Relaxed structures: Cu(001) on Hf-ended SrHfO3(010) (orthorhombic perovskite structure)

The metal film is strained to fit the substrate, and the learned potential PET-MAD placed it. DFT then relaxed the substrate's upper half and the film's two nearest planes, with the rest of the film rigid.

The substrate's slab alone (16 Hf, 48 O and 16 Sr atoms), relaxed in r2SCAN+rVV10:
80
Lattice="5.7537 0 0 0 23.1242 0 0 0 24.9288" pbc="T T F"
O 3.259 0.15 5.5
O 5.371 3.041 5.5
O 3.259 5.931 5.5
O 5.371 8.822 5.5
O 3.259 11.712 5.5
O 5.371 14.603 5.5
O 3.259 17.493 5.5
O 5.371 20.384 5.5
Sr 2.976 2.668 5.641
Sr 5.654 5.559 5.641
Sr 2.976 8.449 5.641
Sr 5.654 11.34 5.641
Sr 2.976 14.23 5.641
Sr 5.654 17.121 5.641
Sr 2.976 20.011 5.641
Sr 5.654 22.902 5.641
O 1.212 1.206 7.227
O 1.665 4.096 7.228
O 1.212 6.987 7.227
O 1.665 9.878 7.228
O 1.212 12.768 7.227
O 1.665 15.659 7.228
O 1.212 18.549 7.227
O 1.665 21.44 7.228
Hf 0.007 2.865 7.483
Hf 2.87 5.756 7.483
Hf 0.007 8.646 7.483
Hf 2.87 11.537 7.483
Hf 0.007 14.427 7.483
Hf 2.87 17.318 7.483
Hf 0.007 20.208 7.483
Hf 2.87 23.099 7.483
O 4.128 1.633 7.821
O 4.503 4.524 7.821
O 4.128 7.414 7.821
O 4.503 10.305 7.821
O 4.128 13.195 7.821
O 4.503 16.086 7.821
O 4.128 18.976 7.821
O 4.503 21.867 7.821
O 0.385 2.862 9.562
O 2.49 5.752 9.562
O 0.385 8.643 9.562
O 2.49 11.533 9.562
O 0.385 14.424 9.562
O 2.49 17.314 9.562
O 0.385 20.205 9.562
O 2.49 23.095 9.562
Sr 5.694 0.103 9.686
Sr 2.934 2.993 9.685
Sr 5.694 5.884 9.686
Sr 2.934 8.774 9.685
Sr 5.694 11.665 9.686
Sr 2.934 14.555 9.685
Sr 5.694 17.446 9.686
Sr 2.934 20.336 9.685
O 4.267 1.511 11.303
O 4.358 4.402 11.305
O 4.266 7.293 11.303
O 4.358 10.183 11.305
O 4.266 13.074 11.303
O 4.358 15.964 11.305
O 4.266 18.855 11.303
O 4.358 21.745 11.305
Hf 2.814 0.033 11.493
Hf 0.058 2.924 11.493
Hf 2.814 5.814 11.493
Hf 0.058 8.705 11.493
Hf 2.814 11.595 11.493
Hf 0.058 14.486 11.493
Hf 2.814 17.376 11.493
Hf 0.058 20.267 11.493
O 1.364 1.398 11.79
O 1.506 4.29 11.789
O 1.364 7.179 11.79
O 1.506 10.071 11.789
O 1.364 12.96 11.79
O 1.505 15.852 11.789
O 1.364 18.741 11.79
O 1.506 21.633 11.789

The strained film alone (84 Cu atoms), relaxed in r2SCAN+rVV10:
84
Lattice="5.7537 0 0 0 23.1242 0 0 0 24.9288" pbc="T T F"
Cu 0.246 0.175 14.005
Cu 2.438 1.277 14.005
Cu 4.63 2.378 14.005
Cu 1.068 3.479 14.005
Cu 3.26 4.58 14.005
Cu 5.452 5.681 14.005
Cu 1.89 6.782 14.005
Cu 4.082 7.883 14.005
Cu 0.52 8.985 14.005
Cu 2.712 10.086 14.005
Cu 4.904 11.187 14.005
Cu 1.342 12.288 14.005
Cu 3.534 13.389 14.005
Cu 5.726 14.49 14.005
Cu 2.164 15.591 14.005
Cu 4.356 16.693 14.005
Cu 0.794 17.794 14.005
Cu 2.986 18.895 14.005
Cu 5.178 19.996 14.005
Cu 1.616 21.097 14.005
Cu 3.808 22.198 14.005
Cu 4.219 0.726 15.759
Cu 0.657 1.827 15.759
Cu 2.849 2.928 15.759
Cu 5.041 4.03 15.759
Cu 1.479 5.131 15.759
Cu 3.671 6.232 15.759
Cu 0.109 7.333 15.759
Cu 2.301 8.434 15.759
Cu 4.493 9.535 15.759
Cu 0.931 10.636 15.759
Cu 3.123 11.738 15.759
Cu 5.314 12.839 15.759
Cu 1.753 13.94 15.759
Cu 3.945 15.041 15.759
Cu 0.383 16.142 15.759
Cu 2.575 17.243 15.759
Cu 4.767 18.345 15.759
Cu 1.205 19.446 15.759
Cu 3.397 20.547 15.759
Cu 5.588 21.648 15.759
Cu 2.027 22.749 15.759
Cu 0.246 0.176 17.587
Cu 2.437 1.277 17.587
Cu 4.629 2.378 17.587
Cu 1.067 3.479 17.587
Cu 3.259 4.58 17.587
Cu 5.451 5.682 17.587
Cu 1.889 6.783 17.587
Cu 4.081 7.884 17.587
Cu 0.519 8.985 17.587
Cu 2.711 10.086 17.587
Cu 4.903 11.187 17.587
Cu 1.341 12.289 17.587
Cu 3.533 13.39 17.587
Cu 5.725 14.491 17.587
Cu 2.163 15.592 17.587
Cu 4.355 16.693 17.587
Cu 0.793 17.794 17.587
Cu 2.985 18.895 17.587
Cu 5.177 19.997 17.587
Cu 1.615 21.098 17.587
Cu 3.807 22.199 17.587
Cu 4.218 0.726 19.367
Cu 0.657 1.828 19.367
Cu 2.848 2.929 19.367
Cu 5.04 4.03 19.367
Cu 1.479 5.131 19.367
Cu 3.67 6.232 19.367
Cu 0.109 7.333 19.367
Cu 2.3 8.434 19.367
Cu 4.492 9.536 19.367
Cu 0.931 10.637 19.367
Cu 3.122 11.738 19.367
Cu 5.314 12.839 19.367
Cu 1.752 13.94 19.367
Cu 3.944 15.041 19.367
Cu 0.383 16.142 19.367
Cu 2.574 17.244 19.367
Cu 4.766 18.345 19.367
Cu 1.205 19.446 19.367
Cu 3.396 20.547 19.367
Cu 5.588 21.648 19.367
Cu 2.026 22.749 19.367
